Relaxed structures from a DFT study of one added water molecule (whole or as two hydroxyls) in amorphous In-Ga-Zn oxide (In:Ga:Zn = 2:1:2)

They can include metastable forms and reference structures, such as a clean host or a free molecule. Learned potentials proposed many of the starting structures, and made any amorphous part.

A periodic cell (Ga14H2In28O92Zn28), relaxed in r2SCAN:
164
Lattice="12.7405 0 0 0 12.7405 0 0 0 12.7405" pbc="T T T"
O 6.004 7.323 0.063
Ga 3.184 1.484 0.354
Ga 8.076 11.818 0.425
O 2.154 12.654 0.41
In 1.65 4.849 0.599
O 1.356 9.637 0.563
O 11.879 11.958 0.646
O 12.542 3.696 0.745
In 11.016 5.356 0.687
Zn 4.267 7.782 0.926
O 3.005 3.247 1.019
O 0.361 6.49 1.015
O 9.783 7.232 0.998
In 7.762 6.512 1.239
O 10.136 1.85 1.279
In 4.823 4.401 1.318
O 3.4 6.062 1.324
Ga 8.305 2.484 1.383
O 9.415 10.938 1.411
O 7.752 0.547 1.501
O 9.107 4.478 1.536
O 6.301 2.789 1.882
In 5.755 0.71 2.042
In 0.256 10.693 1.999
O 7.625 8.543 2.072
In 10.374 0.031 2.224
In 9.671 8.973 2.192
O 3.7 1.11 2.366
O 6.415 5.489 2.369
O 11.808 8.96 2.493
O 4.495 8.533 2.701
O 11.415 5.263 2.828
In 12.605 3.465 2.869
Zn 0.026 7.021 2.859
O 1.665 4.506 3.108
O 5.244 11.62 3.104
Zn 3.301 12.159 3.174
Ga 9.79 4.223 3.285
O 1 1.805 3.422
Ga 6.565 3.927 3.375
O 4.476 4.073 3.442
In 6.253 9.371 3.374
O 1.941 10.821 3.385
O 11.835 11.814 3.39
In 2.875 2.713 3.498
O 8.27 2.992 3.494
In 3.15 5.961 3.471
Zn 2.894 9.106 3.52
O 1.795 7.539 3.666
O 10.937 2.82 3.946
O 9.2 0.038 3.985
Zn 0.112 0.392 4.237
O 9.625 9.118 4.352
Zn 11.592 9.16 4.515
Zn 9.055 11.009 4.645
O 9.472 5.471 4.679
O 6.121 1.35 4.844
O 12.241 7.234 4.755
O 7.109 10.617 4.835
O 6.572 7.918 5.047
In 8.239 1.449 5.065
O 6.551 4.331 5.182
O 3.414 12.519 5.214
In 5.574 12.062 5.265
O 3.69 6.017 5.445
Ga 11.079 6.041 5.425
Zn 1.194 7.793 5.619
O 2.961 9.191 5.647
In 1.904 10.997 5.648
O 3.198 2.72 5.782
Zn 11.003 2.862 5.831
In 8.556 7.909 5.846
O 0.109 9.842 5.774
O 0.59 0 6.029
Zn 8.336 4.585 6.008
In 5.7 6.177 6.023
In 5.292 2.869 6.09
O 9.106 2.832 6.411
O 11.808 4.619 6.357
O 9.972 11.288 6.385
Zn 6.156 9.256 6.541
Zn 3.042 4.727 6.708
O 10.329 7.219 6.653
In 2.526 0.948 6.842
H 12.53 1.221 6.78
O 7.686 6.171 6.933
O 5.249 10.841 6.942
O 7.45 12.702 6.934
O 12.045 1.997 7.159
In 11.864 11.104 7.162
Ga 3.252 8.416 7.296
O 7.971 9.346 7.348
O 4.944 4.562 7.419
O 1.809 7.317 7.428
O 5.019 7.729 7.361
Ga 8.459 11.178 7.393
O 6.672 2.571 7.734
O 2.268 11.6 7.7
H 10.34 4.959 7.84
Ga 0.045 4.383 7.887
O 4.558 0.638 8.072
O 1.837 4.534 8.114
Ga 6.401 0.809 8.246
Zn 8.739 2.887 8.393
In 11.155 7.669 8.454
O 9.825 4.734 8.628
O 11.916 9.506 8.556
In 4.117 11.213 8.6
O 1.85 1.42 8.802
Zn 8.239 6.04 8.833
O 12.077 12.26 8.84
Ga 5.981 4.037 8.921
O 12.362 6.036 8.87
O 3.493 9.264 8.929
In 11.578 1.465 9.218
Ga 5.226 7.464 9.183
O 8.728 11.137 9.195
Zn 1.25 12.326 9.223
O 9.518 1.375 9.323
O 12.316 3.449 9.424
In 1.711 6.312 9.415
O 6.308 5.95 9.456
O 9.319 7.574 9.484
Zn 8.13 9.264 9.527
Zn 3.613 1.366 9.753
O 7.71 3.865 9.777
O 6.202 8.839 9.91
O 6.831 0.416 10.012
O 4.905 2.955 9.973
O 3.738 6.727 10.027
Ga 8.66 12.707 10.138
Zn 12.735 9.844 10.209
Zn 11.293 4.971 10.27
Zn 1.106 2.829 10.542
O 1.207 8.105 10.622
O 3.936 11.941 10.567
Zn 3.126 8.486 10.697
O 1.084 11.29 10.852
Zn 3.588 4.032 11.036
O 1.81 4.804 11.148
O 12.393 1.5 11.242
O 2.729 2.117 11.344
Ga 8.551 4.091 11.434
Zn 6.213 5.984 11.412
Zn 5.586 12.455 11.411
O 11.41 6.469 11.601
In 9.697 7.704 11.602
O 8.394 9.293 11.618
Zn 5.985 2.573 11.676
O 10.364 3.941 11.662
O 11.358 9.291 11.666
O 9.254 12.28 11.804
O 8.173 5.877 11.874
In 6.33 9.226 11.986
O 5.232 4.445 12.058
O 4.063 9.25 12.222
In 2.714 10.9 12.162
Zn 0.413 12.738 12.154
O 7.791 2.7 12.32
Zn 10.588 10.918 12.303
Zn 11.259 2.389 12.546
In 0.174 8.056 12.453
O 6.432 11.211 12.65
O 5.033 1.12 12.69

A periodic cell (Ga14H2In28O92Zn28), relaxed in HSE06:
164
Lattice="12.7405 0 0 0 12.7405 0 0 0 12.7405" pbc="T T T"
O 6.011 7.351 0.069
Ga 3.178 1.486 0.356
Ga 8.075 11.812 0.433
O 2.153 12.658 0.38
In 1.656 4.863 0.58
O 1.338 9.657 0.555
O 11.879 11.933 0.634
O 12.539 3.728 0.747
In 11.024 5.374 0.691
Zn 4.278 7.805 0.948
O 3.007 3.264 0.994
O 0.387 6.505 1.003
O 9.785 7.256 1.002
In 7.772 6.536 1.236
O 10.132 1.827 1.268
In 4.826 4.404 1.303
O 3.418 6.067 1.318
Ga 8.314 2.469 1.382
O 9.412 10.928 1.42
O 7.736 0.545 1.489
O 9.155 4.499 1.531
O 6.295 2.78 1.886
In 5.744 0.715 2.029
In 0.265 10.7 2.008
O 7.653 8.521 2.128
In 10.392 0.018 2.203
In 9.687 8.972 2.221
O 6.433 5.479 2.327
O 3.691 1.117 2.356
O 11.817 8.975 2.531
O 4.503 8.585 2.714
O 11.446 5.306 2.827
In 12.622 3.503 2.86
Zn 0.039 7.031 2.862
O 1.682 4.515 3.11
O 5.274 11.666 3.116
Zn 3.331 12.166 3.216
Ga 9.816 4.253 3.273
O 1.016 1.849 3.353
Ga 6.567 3.938 3.352
O 4.479 4.083 3.411
In 6.271 9.348 3.396
O 1.943 10.833 3.396
O 11.879 11.881 3.351
In 2.886 2.725 3.477
O 8.284 3.017 3.453
In 3.174 5.941 3.452
O 1.831 7.513 3.642
Zn 2.892 9.117 3.555
O 10.96 2.872 3.942
O 9.218 0.037 3.966
Zn 0.16 0.44 4.212
O 9.629 9.117 4.373
Zn 11.607 9.145 4.556
O 9.499 5.481 4.676
Zn 9.04 11.016 4.658
O 12.293 7.24 4.798
O 7.098 10.603 4.84
O 6.162 1.351 4.868
In 8.263 1.479 4.983
O 6.568 7.903 5.066
O 6.547 4.338 5.156
O 3.449 12.496 5.234
In 5.591 12.062 5.287
O 3.689 5.997 5.43
Ga 11.093 6.06 5.433
Zn 1.308 7.645 5.6
O 2.849 9.184 5.676
In 1.849 11.033 5.664
O 3.255 2.717 5.77
Zn 10.993 2.881 5.833
O 0.008 10.012 5.794
In 8.545 7.916 5.858
O 0.709 0.153 5.985
Zn 8.335 4.596 5.977
In 5.689 6.171 6.035
In 5.338 2.862 6.093
O 9.083 2.824 6.374
O 11.8 4.635 6.375
O 9.891 11.305 6.418
O 10.329 7.245 6.642
Zn 6.132 9.233 6.562
Zn 3.067 4.675 6.699
In 2.551 0.963 6.83
H 12.539 1.238 6.767
O 7.68 6.166 6.929
O 5.192 10.802 6.92
O 7.362 12.654 6.965
O 12.003 1.974 7.156
In 11.729 11.047 7.246
Ga 3.225 8.447 7.327
O 4.969 4.547 7.411
O 4.981 7.72 7.364
O 7.942 9.324 7.362
Ga 8.38 11.162 7.412
O 1.822 7.302 7.455
O 2.262 11.607 7.692
O 6.679 2.565 7.758
H 10.357 4.908 7.808
Ga 0.044 4.389 7.895
O 4.554 0.634 8.075
O 1.832 4.544 8.094
Ga 6.385 0.81 8.273
Zn 8.732 2.871 8.383
In 11.129 7.621 8.465
O 9.837 4.704 8.593
O 11.855 9.462 8.603
In 4.099 11.225 8.584
O 1.863 1.421 8.796
Zn 8.235 5.996 8.832
O 12.061 12.267 8.822
Ga 5.983 4.031 8.935
O 12.366 6.029 8.885
O 3.475 9.29 8.941
In 11.558 1.465 9.209
Ga 5.218 7.444 9.177
O 8.704 11.121 9.202
Zn 1.232 12.326 9.189
O 9.508 1.355 9.318
O 12.317 3.435 9.412
In 1.718 6.297 9.42
O 6.29 5.939 9.464
O 9.313 7.533 9.496
Zn 8.125 9.234 9.537
Zn 3.612 1.352 9.759
O 7.729 3.898 9.774
O 6.186 8.816 9.907
O 6.83 0.415 10.03
O 4.917 2.945 9.979
O 3.727 6.737 10.021
Ga 8.651 12.69 10.14
Zn 0.01 9.805 10.219
Zn 11.301 4.954 10.277
Zn 1.112 2.796 10.513
O 1.206 8.088 10.634
O 3.939 11.938 10.554
Zn 3.125 8.484 10.697
O 1.084 11.282 10.826
Zn 3.588 4.008 11.052
O 1.816 4.803 11.143
O 12.38 1.491 11.227
O 2.732 2.118 11.345
Ga 8.553 4.101 11.445
Zn 6.216 5.99 11.427
Zn 5.58 12.439 11.42
O 11.399 6.46 11.614
In 9.703 7.7 11.609
O 8.379 9.256 11.61
Zn 5.985 2.57 11.691
O 10.359 3.938 11.654
O 11.359 9.27 11.681
O 9.241 12.254 11.802
O 8.169 5.879 11.895
In 6.316 9.227 11.961
O 5.235 4.446 12.055
In 2.699 10.908 12.147
Zn 0.401 12.721 12.137
O 4.046 9.269 12.221
O 7.79 2.721 12.334
Zn 10.582 10.899 12.31
Zn 11.265 2.405 12.545
In 0.182 8.063 12.459
O 6.444 11.191 12.64
O 5.026 1.114 12.69

A periodic cell (Ga14H2In28O92Zn28), relaxed in r2SCAN:
164
Lattice="12.7405 0 0 0 12.7405 0 0 0 12.7405" pbc="T T T"
O 5.939 7.228 0.069
Ga 3.263 1.393 0.236
Ga 8.091 11.636 0.224
O 2.22 12.578 0.296
O 0.016 3.525 0.396
In 11.132 5.408 0.648
O 1.284 9.623 0.56
In 1.72 4.846 0.727
O 11.879 11.992 0.681
O 3.091 3.115 1.028
O 0.294 6.488 1.038
O 9.724 7.102 1.023
Zn 4.237 7.658 1.011
Ga 8.281 2.432 1.083
O 7.839 0.507 1.216
O 10.151 1.893 1.334
In 7.644 6.497 1.256
O 9.376 10.859 1.344
In 4.829 4.269 1.512
O 3.404 5.958 1.53
O 8.655 4.24 1.833
In 5.859 0.598 1.883
O 6.421 2.698 1.939
O 7.603 8.521 2.039
In 0.22 10.741 2.03
O 3.799 0.904 2.189
In 9.645 8.916 2.16
In 10.154 12.712 2.223
O 11.772 8.955 2.429
In 12.535 3.041 2.473
O 6.312 5.478 2.459
O 11.313 4.738 2.58
O 4.524 8.729 2.575
O 1.48 4.264 2.812
Zn 0.085 7.224 2.805
O 0.893 1.363 2.979
O 5.41 11.577 2.99
Zn 3.384 11.938 2.997
In 2.688 2.369 3.225
Ga 7.129 3.958 3.206
In 6.279 9.474 3.319
O 1.94 10.678 3.276
Ga 9.893 3.836 3.354
O 11.597 11.703 3.398
O 4.187 3.81 3.607
Zn 2.972 8.955 3.593
In 2.846 5.646 3.659
O 1.779 7.461 3.729
O 8.442 2.788 3.875
O 8.955 12.736 3.962
O 11.219 2.412 4.072
Zn 12.37 0.537 4.203
O 9.586 9.106 4.317
Zn 11.536 9.181 4.465
O 12.133 7.186 4.633
Zn 9.01 10.981 4.634
O 9.611 5.213 4.662
O 7.05 10.63 4.92
O 3.41 12.392 4.947
O 6.598 4.323 5.008
O 6.652 7.971 4.996
O 6.073 1.346 5.127
In 5.457 12.073 5.23
O 3.846 6.264 5.319
In 8.22 1.325 5.361
O 1.697 4.593 5.448
O 2.783 2.387 5.523
In 4.886 3.017 5.486
H 2.066 3.597 5.507
Ga 11.069 5.988 5.465
In 1.888 11.05 5.484
H 0.712 4.618 5.614
Zn 1.08 7.858 5.616
O 3.012 9.258 5.615
O 0.142 9.729 5.701
In 5.815 6.185 5.782
O 0.336 12.581 5.834
In 8.567 7.953 5.873
Zn 11.216 2.841 5.951
Zn 8.359 4.43 5.971
O 12.002 4.671 6.329
O 9.947 11.249 6.361
Zn 6.15 9.312 6.508
O 9.32 2.797 6.556
O 10.312 7.198 6.642
In 1.708 1.131 6.836
Zn 2.913 5.422 6.879
O 7.724 6.09 6.875
O 5.344 10.938 7.002
O 7.619 0.098 7.112
O 4.756 4.428 7.099
In 11.879 11.077 7.058
Ga 3.318 8.418 7.21
O 12.565 2.34 7.252
O 1.922 7.202 7.316
O 5.086 7.673 7.317
O 7.955 9.347 7.38
Ga 8.468 11.179 7.425
O 2.194 11.746 7.535
Ga 0.122 4.163 7.978
O 6.947 2.749 8.118
O 4.639 0.703 8.287
Ga 6.446 0.947 8.333
O 1.896 4.552 8.315
Zn 8.902 2.825 8.479
In 11.147 7.62 8.452
O 11.943 9.448 8.455
In 4.029 11.35 8.503
Ga 5.683 4.012 8.618
Zn 8.239 6.067 8.757
O 3.404 9.354 8.785
O 12.095 12.201 8.756
O 1.672 1.304 8.915
O 12.282 5.962 8.872
Ga 5.298 7.256 9.096
In 11.869 1.449 9.167
O 8.748 11.105 9.221
Zn 1.272 12.146 9.23
O 9.751 1.376 9.393
O 6.324 5.641 9.401
O 9.174 4.492 9.53
In 1.617 6.251 9.542
O 9.302 7.56 9.475
Zn 8.101 9.252 9.537
Zn 3.455 1.591 9.608
O 12.29 3.482 9.659
O 4.813 3.097 9.932
O 3.754 6.674 9.914
O 6.26 8.55 9.932
O 6.963 0.476 10.075
Zn 12.681 9.796 10.136
Ga 8.789 12.722 10.095
Zn 11.214 4.969 10.301
Zn 3.189 8.493 10.504
O 1.226 8.083 10.591
O 3.968 11.673 10.588
O 1.051 11.175 10.85
Zn 3.549 4.074 11.119
Zn 0.883 2.99 11.15
O 12.352 1.366 11.275
O 2.686 2.175 11.332
Ga 8.709 4.244 11.34
O 1.826 4.92 11.321
Zn 5.592 12.403 11.259
Zn 6.133 5.867 11.425
Zn 5.939 2.592 11.571
O 11.386 6.518 11.559
In 9.641 7.715 11.613
O 11.323 9.266 11.625
O 8.311 9.284 11.653
O 9.355 12.236 11.758
O 8.103 5.904 11.873
O 7.814 2.805 12.017
O 10.404 3.998 11.97
In 6.218 9.135 11.972
In 2.72 10.765 12.138
O 5.194 4.377 12.193
O 4.004 9.069 12.184
Zn 0.463 12.659 12.162
Zn 10.707 10.933 12.295
In 0.179 8.068 12.418
Zn 11.176 2.253 12.473
O 5.112 1.104 12.552
O 6.386 11.148 12.573

A periodic cell (Ga14H2In28O92Zn28), relaxed in HSE06:
164
Lattice="12.7405 0 0 0 12.7405 0 0 0 12.7405" pbc="T T T"
O 5.936 7.26 0.052
Ga 3.256 1.399 0.231
Ga 8.081 11.637 0.24
O 2.229 12.576 0.274
O 0.027 3.528 0.416
O 1.276 9.622 0.543
In 1.725 4.858 0.729
In 11.126 5.421 0.654
O 11.889 11.954 0.668
O 3.098 3.127 1.02
O 0.291 6.495 1.028
O 9.703 7.111 1.028
Zn 4.237 7.677 1.01
Ga 8.287 2.403 1.082
O 7.808 0.497 1.222
In 7.621 6.556 1.24
O 10.141 1.836 1.322
O 9.366 10.854 1.357
In 4.833 4.27 1.511
O 3.415 5.959 1.528
In 5.835 0.607 1.87
O 8.675 4.166 1.857
O 6.414 2.687 1.951
In 0.214 10.722 2.022
O 7.605 8.536 2.067
O 3.784 0.915 2.181
In 9.642 8.915 2.175
In 10.155 12.693 2.234
O 6.345 5.463 2.409
O 11.761 8.955 2.444
In 12.554 3.084 2.494
O 11.306 4.747 2.568
O 4.525 8.738 2.586
O 1.498 4.289 2.808
Zn 0.089 7.225 2.807
O 0.901 1.412 2.985
O 5.41 11.597 2.977
Zn 3.38 11.942 2.99
In 2.697 2.384 3.217
Ga 7.144 3.951 3.19
In 6.271 9.482 3.321
O 1.925 10.681 3.268
Ga 9.903 3.821 3.367
O 11.618 11.727 3.372
O 4.188 3.809 3.597
Zn 2.956 8.966 3.586
In 2.865 5.654 3.65
O 1.789 7.45 3.714
O 8.434 2.816 3.948
O 8.974 0.004 3.981
O 11.228 2.448 4.071
Zn 12.402 0.541 4.188
O 9.579 9.105 4.324
Zn 11.53 9.156 4.483
O 12.149 7.185 4.646
O 9.639 5.208 4.668
Zn 8.994 10.984 4.652
O 7.03 10.639 4.901
O 3.412 12.364 4.931
O 6.577 4.35 4.982
O 6.661 7.974 5.004
O 6.069 1.346 5.179
In 5.448 12.08 5.219
O 3.862 6.239 5.309
In 8.214 1.317 5.377
O 2.795 2.373 5.518
In 4.888 3.029 5.473
H 2.064 3.597 5.504
O 1.699 4.576 5.452
Ga 11.082 5.991 5.475
In 1.886 11.056 5.485
H 0.722 4.609 5.633
Zn 1.103 7.876 5.609
O 2.962 9.243 5.618
O 0.133 9.75 5.705
In 5.822 6.194 5.78
O 0.351 12.591 5.828
Zn 8.35 4.415 5.932
In 8.566 7.95 5.88
Zn 11.203 2.857 5.964
O 12.014 4.679 6.341
O 9.957 11.241 6.368
Zn 6.158 9.323 6.508
O 9.313 2.79 6.574
O 10.315 7.209 6.635
In 1.697 1.144 6.831
Zn 2.915 5.419 6.878
O 7.729 6.084 6.867
O 5.312 10.935 6.972
O 7.634 0.09 7.125
O 4.763 4.412 7.097
In 11.883 11.08 7.059
Ga 3.314 8.421 7.214
O 12.554 2.344 7.266
O 1.935 7.196 7.315
O 5.079 7.675 7.308
O 7.961 9.356 7.367
Ga 8.491 11.18 7.44
O 2.204 11.759 7.522
Ga 0.119 4.162 7.988
O 6.947 2.742 8.144
O 4.657 0.689 8.306
Ga 6.455 0.94 8.337
O 1.885 4.564 8.321
In 11.146 7.622 8.442
Zn 8.901 2.814 8.497
O 11.929 9.449 8.455
In 4.028 11.355 8.489
Ga 5.683 4.005 8.618
O 12.105 12.223 8.729
Zn 8.24 6.049 8.755
O 3.404 9.365 8.774
O 1.687 1.314 8.896
O 12.276 5.975 8.884
Ga 5.293 7.25 9.081
In 11.864 1.454 9.177
O 8.76 11.094 9.227
Zn 1.273 12.158 9.212
O 9.757 1.359 9.403
O 6.316 5.641 9.396
In 1.613 6.245 9.547
O 9.314 7.545 9.47
Zn 8.109 9.238 9.535
Zn 3.46 1.607 9.595
O 9.168 4.484 9.558
O 12.284 3.484 9.664
O 4.815 3.104 9.936
O 3.748 6.684 9.895
O 6.251 8.548 9.911
O 6.971 0.457 10.072
Zn 12.682 9.78 10.136
Ga 8.789 12.71 10.103
Zn 11.203 4.97 10.305
Zn 3.183 8.493 10.488
O 1.22 8.068 10.591
O 3.973 11.652 10.573
O 1.055 11.171 10.827
Zn 3.547 4.063 11.137
Zn 0.881 2.993 11.161
O 12.356 1.369 11.277
O 2.685 2.179 11.331
O 1.83 4.928 11.333
Zn 5.586 12.397 11.255
Ga 8.713 4.242 11.368
Zn 6.133 5.869 11.429
Zn 5.937 2.598 11.583
O 11.368 6.513 11.575
In 9.643 7.707 11.61
O 8.298 9.242 11.642
O 11.325 9.25 11.627
O 9.337 12.209 11.763
O 8.095 5.896 11.893
In 6.201 9.144 11.929
O 7.813 2.805 12.028
O 10.406 4.003 11.995
In 2.71 10.771 12.118
O 5.195 4.383 12.199
O 3.992 9.084 12.169
Zn 0.459 12.645 12.155
Zn 10.693 10.914 12.301
In 0.18 8.065 12.412
O 5.103 1.101 12.547
Zn 11.192 2.262 12.495
O 6.395 11.131 12.551

A periodic cell (Ga14In28O91Zn28), relaxed in r2SCAN:
161
Lattice="12.7405 0 0 0 12.7405 0 0 0 12.7405" pbc="T T T"
O 5.946 7.264 0.07
Ga 3.25 1.429 0.331
Ga 8.077 11.684 0.283
O 2.212 12.606 0.37
O 1.301 9.644 0.572
O 12.648 3.647 0.665
In 1.677 4.821 0.688
In 11.131 5.432 0.719
O 11.883 12.027 0.686
O 9.723 7.153 1.04
Zn 4.234 7.714 0.976
Ga 8.3 2.474 1.102
O 3.025 3.174 1.061
O 0.336 6.507 1.058
O 7.815 0.541 1.264
O 10.132 1.915 1.3
In 7.656 6.527 1.274
O 3.4 5.981 1.422
O 9.379 10.902 1.378
In 4.826 4.264 1.491
O 8.684 4.307 1.832
O 6.44 2.747 1.942
In 5.848 0.657 1.965
In 0.2 10.744 2.026
O 7.589 8.554 2.064
In 10.163 0.041 2.245
In 9.637 8.955 2.188
O 3.782 1.02 2.273
O 6.291 5.516 2.448
O 11.77 8.969 2.459
O 4.492 8.652 2.639
In 12.546 3.262 2.733
O 11.293 4.98 2.737
Zn 0.063 7.189 2.844
O 1.539 4.388 3.034
O 5.351 11.6 3.003
Zn 3.333 12.043 3.032
O 0.886 1.517 3.096
Ga 7.065 4.01 3.243
In 6.24 9.487 3.332
O 1.905 10.763 3.309
In 2.689 2.485 3.393
Ga 9.839 3.987 3.395
O 11.598 11.739 3.399
In 2.991 5.805 3.519
O 4.266 3.876 3.584
Zn 2.905 9.069 3.56
O 1.793 7.512 3.71
O 8.396 2.894 3.911
O 8.95 0.039 3.98
O 11.087 2.544 4.055
Zn 12.487 0.48 4.197
O 9.573 9.141 4.342
Zn 11.532 9.207 4.501
Zn 8.993 11.018 4.65
O 9.515 5.368 4.699
O 12.158 7.245 4.683
O 7.029 10.652 4.913
O 6.596 7.973 5.024
O 3.394 12.447 4.987
O 6.06 1.383 5.085
O 6.56 4.388 5.053
In 5.447 12.109 5.248
In 8.201 1.377 5.357
O 3.734 6.115 5.369
In 4.884 3.065 5.529
Ga 11.06 6.038 5.466
O 2.821 2.54 5.613
Zn 1.105 7.898 5.622
In 1.896 11.105 5.566
O 2.94 9.256 5.65
O 0.133 9.792 5.734
Zn 11.181 2.852 5.936
In 5.756 6.206 5.859
In 8.544 7.943 5.867
O 0.36 12.637 5.889
Zn 8.335 4.479 6.002
O 11.908 4.68 6.311
O 9.941 11.299 6.378
Zn 6.141 9.328 6.514
O 9.285 2.831 6.568
O 10.311 7.261 6.651
In 1.707 1.276 6.873
Zn 2.89 5.306 6.867
O 7.694 6.132 6.927
O 5.268 10.919 6.977
O 7.572 0.102 7.097
In 11.871 11.129 7.089
O 12.508 2.329 7.247
O 4.785 4.487 7.166
O 1.917 7.183 7.34
O 5.035 7.685 7.338
Ga 3.276 8.439 7.26
O 7.944 9.37 7.373
Ga 8.457 11.202 7.429
O 2.194 11.87 7.6
Ga 0.027 4.205 7.884
O 6.935 2.765 8.111
O 1.82 4.529 8.194
O 4.655 0.705 8.271
Ga 6.454 0.965 8.349
Zn 8.877 2.879 8.487
In 11.154 7.672 8.453
O 11.945 9.505 8.492
In 4.02 11.369 8.522
Ga 5.708 4.033 8.669
Zn 8.252 6.101 8.79
O 3.357 9.393 8.82
O 12.084 12.259 8.791
O 12.277 6.003 8.877
O 1.699 1.454 8.995
Ga 5.285 7.262 9.118
In 11.742 1.487 9.166
O 8.703 11.133 9.229
Zn 1.253 12.272 9.273
O 9.666 1.389 9.397
O 6.327 5.671 9.443
O 9.161 4.514 9.547
In 1.608 6.254 9.497
O 9.319 7.591 9.494
Zn 8.102 9.262 9.535
O 12.243 3.514 9.579
Zn 3.555 1.498 9.677
O 3.725 6.687 9.915
O 6.239 8.584 9.919
O 4.847 3.089 9.96
O 6.925 0.513 10.112
Ga 8.739 12.731 10.135
Zn 12.693 9.84 10.172
Zn 11.283 5.01 10.357
Zn 3.163 8.5 10.533
O 1.217 8.085 10.601
O 3.94 11.782 10.597
Zn 1.076 2.848 10.686
O 1.05 11.244 10.87
Zn 3.572 4.067 11.145
O 1.799 4.832 11.236
O 12.414 1.462 11.268
Zn 5.576 12.436 11.33
O 2.78 2.143 11.367
Ga 8.742 4.266 11.361
Zn 6.163 5.881 11.457
Zn 5.964 2.582 11.598
O 11.411 6.553 11.613
In 9.662 7.74 11.633
O 8.319 9.294 11.642
O 11.336 9.305 11.655
O 9.326 12.25 11.783
O 8.123 5.926 11.895
O 7.828 2.839 12.037
O 10.444 4.049 11.978
In 6.238 9.16 11.962
O 5.209 4.386 12.194
O 4.01 9.126 12.18
In 2.711 10.819 12.15
Zn 0.461 12.729 12.191
Zn 10.69 10.963 12.32
In 0.184 8.081 12.438
O 5.109 1.132 12.635
Zn 11.317 2.36 12.558
O 6.39 11.161 12.589
